Relaxed surfaces of Mg8RhSn14O40Bi (Pm)

Miller indices refer to the conventional cell with roughly a = 10.3 Å, b = 7.9 Å, c = 10.2 Å, beta = 90.2°. A slab's termination, or an adsorbate's site, needn't be the most stable one. Unless it was free, the lattice is the bulk crystal's, which may come from another functional.

A (120) slab (3 Bi, 24 Mg, 120 O, 3 Rh and 42 Sn atoms), relaxed in r2SCAN with the first 64 atoms held:
192
Lattice="10.2304 0 0 0.0285 22.1095 0 0 0 24.1564" pbc="T T F"
O 5.793 10.821 10.915
O 5.725 5.228 10.952
O 9.59 5.289 10.975
O 9.622 10.817 10.982
O 5.846 16.393 10.994
O 9.588 16.358 10.981
O 5.807 21.834 11.023
O 9.636 21.876 10.971
O 2.578 11.603 11.249
O 2.563 0.53 11.296
O 2.54 6.017 11.253
Mg 7.696 11.987 11.348
O 2.589 17.165 11.289
Mg 7.736 6.38 11.392
Mg 7.68 17.529 11.428
Mg 7.682 0.882 11.478
Sn 0.686 1.404 11.61
Sn 4.425 1.411 11.619
Sn 4.401 6.845 11.57
Sn 0.685 6.925 11.6
Sn 0.701 12.464 11.598
Sn 4.44 12.475 11.596
Sn 0.704 18.009 11.612
Sn 4.48 18.038 11.623
O 6.289 2.217 11.879
O 9.062 2.221 11.916
O 6.284 7.604 11.86
O 9.062 7.756 11.918
O 6.303 13.249 11.939
O 9.076 13.277 11.914
O 9.081 18.803 11.915
O 6.316 18.888 11.948
O 3.961 14.3 12.23
O 1.186 3.206 12.309
O 1.21 8.723 12.287
O 3.898 8.663 12.264
O 1.2 14.273 12.279
O 1.196 19.81 12.3
O 3.983 19.849 12.314
O 3.947 3.195 12.363
Sn 5.809 4.011 12.614
Sn 9.562 4.018 12.612
Bi 5.84 9.483 12.578
Sn 9.606 9.558 12.606
Sn 5.823 15.075 12.587
Sn 9.576 15.08 12.593
Sn 9.547 20.615 12.607
Rh 5.757 20.654 12.622
Mg 2.561 4.51 12.83
Mg 2.57 10.063 12.799
Mg 2.575 15.592 12.759
Mg 2.579 21.124 12.801
O 7.682 4.889 12.914
O 7.696 15.93 12.949
O 7.769 10.469 12.954
O 7.723 21.516 12.951
O 0.655 0.15 13.235
O 4.515 0.166 13.241
O 0.663 5.666 13.234
O 4.464 5.653 13.237
O 0.72 11.197 13.232
O 4.386 11.214 13.239
O 0.678 16.723 13.229
O 4.478 16.715 13.218
O 5.746 1.409 7.267
O 9.632 1.372 7.309
O 9.615 6.911 7.327
O 9.595 12.432 7.307
O 5.712 17.811 7.284
O 9.58 17.944 7.318
O 5.826 6.979 7.353
O 5.749 12.307 7.363
O 2.575 2.137 7.54
O 2.584 7.686 7.62
O 2.556 13.163 7.623
O 2.52 18.617 7.577
O 6.244 20.25 7.686
Mg 7.702 18.881 7.759
Mg 7.718 2.389 7.852
Mg 7.682 7.917 7.884
Mg 7.676 13.368 7.876
Sn 4.415 19.283 7.883
Sn 0.694 2.816 7.977
Sn 4.439 2.838 8.007
Sn 0.674 8.366 7.997
Sn 4.477 8.393 8.006
Sn 0.645 13.874 7.996
Sn 4.44 13.858 7.994
O 6.276 14.777 8.032
Sn 0.646 19.382 8
O 9.083 3.781 8.077
O 9.06 9.293 8.119
O 6.305 3.747 8.153
O 6.308 9.377 8.234
O 9.028 14.801 8.181
O 9.028 20.335 8.194
O 3.963 4.719 8.474
O 3.979 10.272 8.53
O 1.17 15.721 8.527
O 3.917 21.128 8.529
O 1.203 21.226 8.512
O 1.196 4.661 8.565
O 1.176 10.211 8.554
O 3.953 15.672 8.683
Sn 5.809 5.55 8.848
Bi 5.864 22.019 8.783
Sn 9.596 0.023 8.874
Sn 9.589 5.542 8.853
Rh 5.724 11.097 8.88
Sn 9.537 11.077 8.865
Sn 5.801 16.55 8.884
Sn 9.559 16.588 8.885
Mg 2.565 0.403 9.139
Mg 2.565 5.979 9.08
Mg 2.558 11.516 9.109
Mg 2.559 16.993 9.154
O 7.669 17.428 9.249
O 7.785 0.926 9.29
O 7.694 6.359 9.281
O 7.68 11.919 9.284
O 0.772 1.574 9.576
O 4.309 1.591 9.585
O 0.73 7.113 9.583
O 4.41 7.113 9.572
O 0.713 12.635 9.58
O 4.49 12.645 9.586
O 0.722 18.143 9.584
O 4.453 18.176 9.582
O 5.831 20.462 14.481
O 5.864 3.877 14.629
O 9.519 3.854 14.622
O 9.603 9.38 14.61
O 5.819 14.9 14.597
O 9.565 14.901 14.607
O 9.611 20.428 14.599
O 5.853 9.404 14.716
O 2.567 4.604 14.946
O 2.574 10.113 14.943
O 2.585 15.635 14.912
O 2.602 21.169 14.883
Mg 7.683 4.981 15.126
Mg 7.676 16.094 15.102
Mg 7.694 21.49 15.106
Mg 7.698 10.525 15.175
Sn 4.461 5.416 15.347
Sn 0.704 16.472 15.339
Sn 4.454 16.519 15.346
Sn 4.514 21.935 15.335
Sn 0.726 21.982 15.342
Sn 0.673 5.404 15.361
Sn 0.699 10.952 15.36
Sn 4.439 10.974 15.37
O 9.073 0.74 15.637
O 9.068 6.302 15.62
O 6.292 11.851 15.595
O 6.272 17.375 15.633
O 6.317 0.716 15.713
O 6.3 6.31 15.741
O 9.088 11.814 15.695
O 9.096 17.316 15.721
O 3.981 7.292 15.846
O 1.222 18.285 15.942
O 3.955 1.661 15.986
O 1.216 12.744 16.047
O 1.196 1.668 16.068
O 1.2 7.173 16.12
Sn 5.788 2.575 16.192
Sn 9.574 2.579 16.202
Rh 5.783 8.122 16.16
Sn 9.585 8.139 16.209
O 3.95 12.717 16.169
Sn 5.798 13.694 16.207
Sn 9.599 13.683 16.208
Sn 9.628 19.204 16.197
Mg 2.58 3.047 16.338
Mg 2.572 8.588 16.325
O 3.886 18.127 16.345
Mg 2.618 19.646 16.325
Mg 2.589 14.156 16.372
O 7.678 8.849 16.466
O 7.679 3.307 16.58
O 7.699 14.379 16.584
O 7.802 19.956 16.553
O 4.555 9.537 16.835
O 0.632 4.043 16.882
O 4.482 4.041 16.866
O 0.668 9.577 16.889
O 0.678 15.112 16.89
O 4.508 15.119 16.881
O 0.736 20.631 16.878
O 4.455 20.625 16.851
Bi 5.842 18.925 17.081

A (120) slab (3 Bi, 24 Mg, 120 O, 3 Rh and 42 Sn atoms), relaxed in r2SCAN with the first 72 atoms held:
192
Lattice="10.2304 0 0 0.0285 22.1095 0 0 0 25.478" pbc="T T F"
O 9.574 3.895 10.944
O 9.622 9.413 10.934
O 5.739 14.875 10.915
O 9.605 14.936 10.938
O 5.807 20.468 10.878
O 9.636 20.464 10.945
O 5.831 3.93 10.957
O 5.793 9.372 10.986
O 2.554 15.664 11.216
O 2.592 21.25 11.212
O 2.575 4.703 11.252
O 2.578 10.177 11.259
Mg 7.711 21.634 11.311
Mg 7.666 5.067 11.391
Mg 7.696 10.53 11.441
Mg 7.75 16.027 11.355
Sn 4.415 16.492 11.533
Sn 0.686 0.001 11.561
Sn 4.425 0.012 11.558
Sn 0.69 5.547 11.574
Sn 4.465 5.575 11.585
Sn 0.701 11.052 11.572
Sn 4.44 11.058 11.582
Sn 0.7 16.572 11.563
O 6.303 11.864 11.842
O 6.298 17.251 11.823
O 6.289 0.787 11.902
O 9.062 0.814 11.877
O 9.067 6.341 11.878
O 6.301 6.426 11.91
O 9.076 11.868 11.879
O 9.076 17.403 11.881
O 1.186 1.81 12.241
O 3.947 1.838 12.193
O 3.912 18.31 12.227
O 1.182 7.348 12.262
O 3.969 7.386 12.277
O 3.961 12.842 12.326
O 1.2 12.854 12.271
O 1.224 18.371 12.25
Bi 5.855 19.131 12.541
Sn 5.809 2.613 12.55
Sn 9.562 2.618 12.556
Rh 5.743 8.192 12.585
Sn 9.533 8.153 12.57
Sn 5.823 13.658 12.577
Sn 9.576 13.665 12.575
Sn 9.62 19.205 12.569
Mg 2.561 3.13 12.722
Mg 2.565 8.662 12.764
Mg 2.575 14.157 12.793
Mg 2.584 19.71 12.762
O 7.682 3.467 12.912
O 7.709 9.054 12.914
O 7.696 14.536 12.876
O 7.784 20.116 12.917
O 0.663 4.26 13.191
O 4.464 4.252 13.18
O 0.669 9.797 13.198
O 4.529 9.813 13.204
O 0.678 15.313 13.197
O 4.478 15.3 13.2
O 0.735 20.844 13.195
O 4.401 20.862 13.202
O 5.725 2.413 14.6
O 9.59 2.473 14.623
O 5.793 8.005 14.563
O 9.622 8.002 14.63
O 9.588 13.542 14.629
O 5.846 13.577 14.642
O 9.636 19.06 14.619
O 5.807 19.019 14.671
O 5.67 5.316 7.237
O 2.517 11.991 7.218
O 9.555 5.458 7.286
O 9.595 11.079 7.305
O 5.847 16.572 7.305
O 9.648 16.572 7.285
O 5.748 21.951 7.264
O 9.607 22.059 7.254
O 2.495 6.148 7.513
O 2.536 0.685 7.572
O 2.601 17.346 7.608
Mg 7.651 0.888 7.805
Mg 7.703 6.372 7.77
Mg 7.684 17.588 7.818
Sn 0.634 1.393 7.939
Sn 4.441 1.364 7.921
Sn 4.393 6.763 7.898
Sn 0.628 6.887 7.947
Sn 0.665 12.496 7.95
Sn 0.691 18.058 7.944
O 6.275 2.305 7.979
O 6.25 7.677 7.965
O 6.094 13.14 8.014
Sn 4.514 18.069 7.961
O 9.019 2.323 8.105
O 9.017 7.883 8.086
Mg 7.835 12.102 8.051
Sn 4.122 12.667 8.124
O 9.073 13.523 8.065
O 9.072 18.936 8.113
O 6.325 19.025 8.1
O 1.153 3.239 8.502
O 1.166 8.748 8.467
O 3.943 14.532 8.535
O 1.188 19.886 8.498
O 3.987 19.926 8.5
O 3.938 3.17 8.625
O 3.888 8.601 8.556
O 1.231 14.313 8.563
Sn 5.782 4.049 8.848
Bi 5.826 9.546 8.764
Sn 9.603 9.652 8.845
Sn 5.831 15.213 8.82
Sn 9.64 15.253 8.839
Sn 9.539 20.741 8.838
Rh 5.733 20.756 8.839
Sn 9.544 4.092 8.855
Mg 2.549 4.476 9.147
Mg 2.54 15.762 9.08
Mg 2.579 21.178 9.078
O 7.656 4.929 9.215
O 7.702 15.972 9.228
O 7.691 21.581 9.242
Mg 2.552 9.864 9.257
O 7.86 10.604 9.322
O 0.688 0.177 9.54
O 4.485 0.187 9.542
O 0.703 5.677 9.544
O 0.85 11.22 9.51
O 4.116 11.291 9.518
O 0.744 16.795 9.546
O 4.473 16.806 9.544
O 4.397 5.645 9.552
O 2.58 8.732 14.845
O 2.568 3.174 14.886
O 2.586 14.281 14.917
O 2.618 19.745 14.927
Mg 7.68 3.625 15.109
Mg 7.676 9.036 15.108
Mg 7.69 14.691 15.102
Mg 7.702 20.147 15.175
Sn 0.7 4.014 15.337
Sn 4.441 4.041 15.326
Sn 0.714 9.536 15.337
Sn 4.49 9.487 15.326
Sn 4.457 15.096 15.34
Sn 0.734 20.599 15.344
Sn 4.507 20.592 15.308
Sn 0.684 15.081 15.358
O 6.26 16.185 15.375
O 6.264 4.887 15.61
O 9.088 10.427 15.609
O 6.329 21.504 15.559
O 9.092 4.878 15.696
O 6.329 10.392 15.708
O 9.075 15.959 15.668
O 9.116 21.463 15.683
O 3.968 11.35 15.929
O 1.218 0.291 15.998
O 1.218 5.825 15.962
O 1.217 16.87 16.024
O 1.215 11.336 16.052
O 3.949 0.206 16.16
Sn 5.774 1.214 16.206
Sn 9.597 1.218 16.198
Sn 9.633 6.754 16.212
Sn 5.802 12.247 16.188
Sn 9.599 12.256 16.2
O 3.993 16.844 16.22
Sn 9.585 17.824 16.227
O 3.881 5.7 16.25
Mg 2.602 7.21 16.315
Mg 2.593 12.721 16.333
Mg 2.595 1.676 16.354
Mg 2.585 18.261 16.371
O 7.683 1.923 16.539
O 7.696 13.004 16.534
Rh 5.781 17.667 16.484
O 7.723 18.564 16.51
O 7.818 7.52 16.561
O 4.575 19.182 16.821
O 0.676 2.646 16.892
O 4.47 2.641 16.877
O 0.747 8.191 16.879
O 4.384 8.213 16.869
O 0.676 13.712 16.879
O 4.518 13.723 16.865
O 0.716 19.239 16.893
Bi 5.817 6.504 16.995
O 6.076 17.087 18.055

A (010) slab (2 Bi, 16 Mg, 80 O, 2 Rh and 28 Sn atoms), relaxed in r2SCAN with the first 64 atoms held:
128
Lattice="10.2304 0 0 0.0143 10.327 0 0 0 28.2986" pbc="T T F"
O 5.778 1.988 11.149
Mg 7.682 3.231 11.137
O 3.947 5.707 11.136
O 9.608 2.008 11.212
O 2.563 2.837 11.181
Sn 0.686 3.766 11.201
Sn 4.425 3.776 11.194
O 6.289 4.621 11.239
O 9.062 4.638 11.206
O 1.186 5.699 11.191
Sn 5.809 6.559 11.193
Sn 9.562 6.566 11.197
Mg 2.561 7.103 11.169
O 7.682 7.486 11.226
O 0.663 8.327 11.204
O 4.464 8.315 11.196
O 1.195 0.518 13.179
O 3.884 0.454 13.179
Bi 5.826 1.332 13.179
Sn 9.592 1.412 13.179
Mg 2.556 1.952 13.179
O 7.755 2.387 13.179
O 0.706 3.166 13.179
O 4.372 3.185 13.179
O 5.725 7.103 13.179
O 9.59 7.168 13.179
O 2.54 7.947 13.179
Mg 7.736 8.337 13.179
Sn 4.401 8.834 13.179
Sn 0.685 8.919 13.179
O 6.284 9.647 13.179
O 9.062 9.81 13.179
O 9.608 2.008 15.146
O 6.289 4.621 15.12
O 7.682 7.486 15.132
O 5.778 1.988 15.21
O 2.563 2.837 15.177
Mg 7.682 3.231 15.221
Sn 0.686 3.766 15.158
Sn 4.425 3.776 15.164
O 9.062 4.638 15.152
O 1.186 5.699 15.168
O 3.947 5.707 15.222
Sn 5.809 6.559 15.166
Sn 9.562 6.566 15.162
Mg 2.561 7.103 15.189
O 0.663 8.327 15.154
O 4.464 8.315 15.162
O 1.167 0.552 17.124
O 3.955 0.594 17.124
Sn 9.519 1.414 17.124
Rh 5.729 1.456 17.124
Mg 2.55 1.959 17.124
O 7.694 2.379 17.124
O 0.655 3.174 17.124
O 4.515 3.191 17.124
O 5.831 7.221 17.124
O 9.574 7.183 17.124
O 2.575 8.048 17.124
Mg 7.666 8.437 17.124
Sn 0.69 8.951 17.124
Sn 4.465 8.982 17.124
O 9.067 9.801 17.124
O 6.301 9.892 17.124
O 6.254 4.649 6.939
O 1.152 5.636 6.969
O 9.558 2.167 7.222
O 2.545 2.928 7.243
O 9.02 4.709 7.238
O 7.661 7.4 7.191
O 4.467 8.159 7.236
O 5.761 2.071 7.301
Sn 0.635 3.729 7.32
Sn 4.436 3.692 7.313
O 3.928 5.627 7.287
Sn 5.779 6.588 7.329
Sn 9.556 6.627 7.322
O 0.674 8.166 7.261
Mg 7.653 3.245 7.419
Mg 2.544 7.068 7.394
O 1.153 0.551 9.179
O 3.947 0.587 9.157
Sn 9.513 1.43 9.172
Rh 5.701 1.465 9.176
Mg 2.533 1.951 9.235
O 7.665 2.385 9.247
O 2.571 8.034 9.238
Sn 0.671 8.94 9.182
Sn 4.463 8.953 9.159
O 9.055 9.81 9.188
O 6.286 9.913 9.2
O 0.704 3.203 9.254
O 4.512 3.195 9.255
O 5.885 7.192 9.256
O 9.517 7.164 9.262
Mg 7.661 8.445 9.259
O 5.824 1.957 19.044
O 2.55 2.829 19.001
O 3.942 5.712 19.02
O 9.597 1.98 19.053
Mg 7.685 3.232 19.053
Sn 0.68 3.772 19.131
Sn 4.414 3.769 19.132
O 9.057 4.651 19.109
O 1.176 5.715 19.126
Sn 5.799 6.565 19.131
Mg 2.559 7.108 19.063
O 7.675 7.52 19.089
O 0.71 8.363 19.062
O 4.444 8.359 19.051
O 6.28 4.618 19.171
Sn 9.556 6.588 19.151
Mg 2.528 1.906 20.889
O 3.869 0.419 20.997
Sn 9.628 1.473 21.001
O 0.75 3.013 21.044
Mg 7.669 8.398 20.977
Sn 4.423 8.822 21.015
Sn 0.645 8.884 21.004
O 7.849 2.377 21.077
O 4.253 3.094 21.052
O 5.753 7.253 21.057
O 9.561 7.324 21.096
O 2.534 8.05 21.09
O 9.034 9.881 21.076
Bi 5.783 1.489 21.157
O 1.164 0.455 21.387
O 6.224 9.709 21.514

A (001) slab (2 Bi, 16 Mg, 80 O, 2 Rh and 28 Sn atoms), relaxed in r2SCAN with the first 64 atoms held:
128
Lattice="7.8895 0 0 0 10.327 0 0 0 33.5539" pbc="T T F"
O 3.945 2.362 12.335
O 0 2.261 12.37
Mg 1.935 3.206 12.357
Mg 5.955 3.206 12.357
O 1.947 7.472 12.365
O 5.943 7.472 12.365
Mg 0 8.351 12.353
Mg 3.945 8.358 12.359
O 1.902 4.6 13.744
O 5.988 4.6 13.744
O 3.945 9.854 13.689
O 0 9.714 13.76
Sn 3.945 1.473 14.194
Sn 1.96 6.531 14.226
Sn 5.93 6.531 14.226
O 3.945 7.122 14.174
Sn 0 1.325 14.259
O 1.962 1.992 14.258
O 5.927 1.992 14.258
O 0 7.115 14.317
O 3.945 3.202 15.521
Rh 0 8.849 15.532
O 0 3.084 15.627
Sn 1.958 3.746 15.606
Sn 5.931 3.746 15.606
O 1.914 8.317 15.581
O 5.975 8.317 15.581
Bi 3.945 8.973 15.63
O 0 0.412 16.094
O 3.945 0.657 16.077
O 2.004 5.683 16.089
O 5.885 5.683 16.089
Mg 0 1.865 17.46
Mg 3.945 1.966 17.53
O 1.991 2.816 17.478
O 5.898 2.816 17.478
Mg 1.903 7.071 17.484
Mg 5.986 7.071 17.484
O 0 7.924 17.497
O 3.945 7.915 17.558
O 0 0.499 18.859
O 3.945 0.491 18.854
O 1.972 5.662 18.861
O 5.918 5.662 18.861
Sn 0 8.886 19.323
O 0 3.116 19.37
O 3.945 3.131 19.386
Sn 1.962 3.734 19.359
Sn 5.927 3.734 19.359
O 1.978 8.292 19.411
O 5.911 8.292 19.411
Sn 3.945 8.888 19.396
Sn 0 1.347 20.714
Sn 3.945 1.378 20.709
O 1.969 1.971 20.688
O 5.92 1.971 20.688
Sn 1.966 6.532 20.717
Sn 5.923 6.532 20.717
O 0 7.124 20.686
O 3.945 7.132 20.738
O 1.956 4.598 21.214
O 5.933 4.598 21.214
O 0 9.745 21.203
O 3.945 9.779 21.231
O 1.972 2.712 7.362
O 5.918 2.712 7.362
O 0 7.873 7.365
O 3.945 7.879 7.367
Mg 0 2.113 7.491
Mg 3.945 2.12 7.487
Mg 1.975 7.281 7.491
Mg 5.915 7.281 7.491
O 0 0.506 8.575
O 3.945 0.516 8.573
O 1.982 5.677 8.575
O 5.908 5.677 8.575
Sn 1.971 3.743 9.114
Sn 5.919 3.743 9.114
Sn 0 8.9 9.117
Sn 3.945 8.912 9.116
O 0 3.17 9.243
O 3.945 3.177 9.242
O 1.976 8.336 9.247
O 5.914 8.336 9.247
Sn 0 1.362 10.498
Sn 3.945 1.38 10.495
O 1.97 1.955 10.489
O 5.919 1.955 10.489
Sn 1.972 6.535 10.5
Sn 5.917 6.535 10.5
O 0 7.115 10.477
O 3.945 7.122 10.514
O 1.959 4.607 10.961
O 5.93 4.607 10.961
O 0 9.763 10.967
O 3.945 9.776 10.964
Mg 0 8.265 22.507
O 0 2.267 22.608
O 3.945 2.26 22.624
Mg 1.978 3.181 22.554
Mg 5.911 3.181 22.554
O 1.974 7.497 22.57
O 5.916 7.497 22.57
Mg 3.945 8.372 22.659
O 1.906 4.66 23.85
O 5.983 4.66 23.85
O 0 9.831 23.819
O 3.945 9.761 24.148
O 0 7.133 24.329
O 3.945 7.114 24.416
Sn 0 1.466 24.547
O 1.969 2.03 24.513
O 5.92 2.03 24.513
Sn 1.986 6.568 24.479
Sn 5.904 6.568 24.479
Sn 3.945 1.405 24.583
Rh 0 8.915 25.421
O 3.945 3.255 25.703
Sn 1.97 3.828 25.658
Sn 5.919 3.828 25.658
O 1.731 8.335 25.729
O 6.158 8.335 25.729
O 0 3.153 25.839
O 0 0.296 26.205
Bi 3.945 8.983 26.158
O 1.975 5.648 26.33
O 5.915 5.648 26.33
O 3.945 0.681 26.465
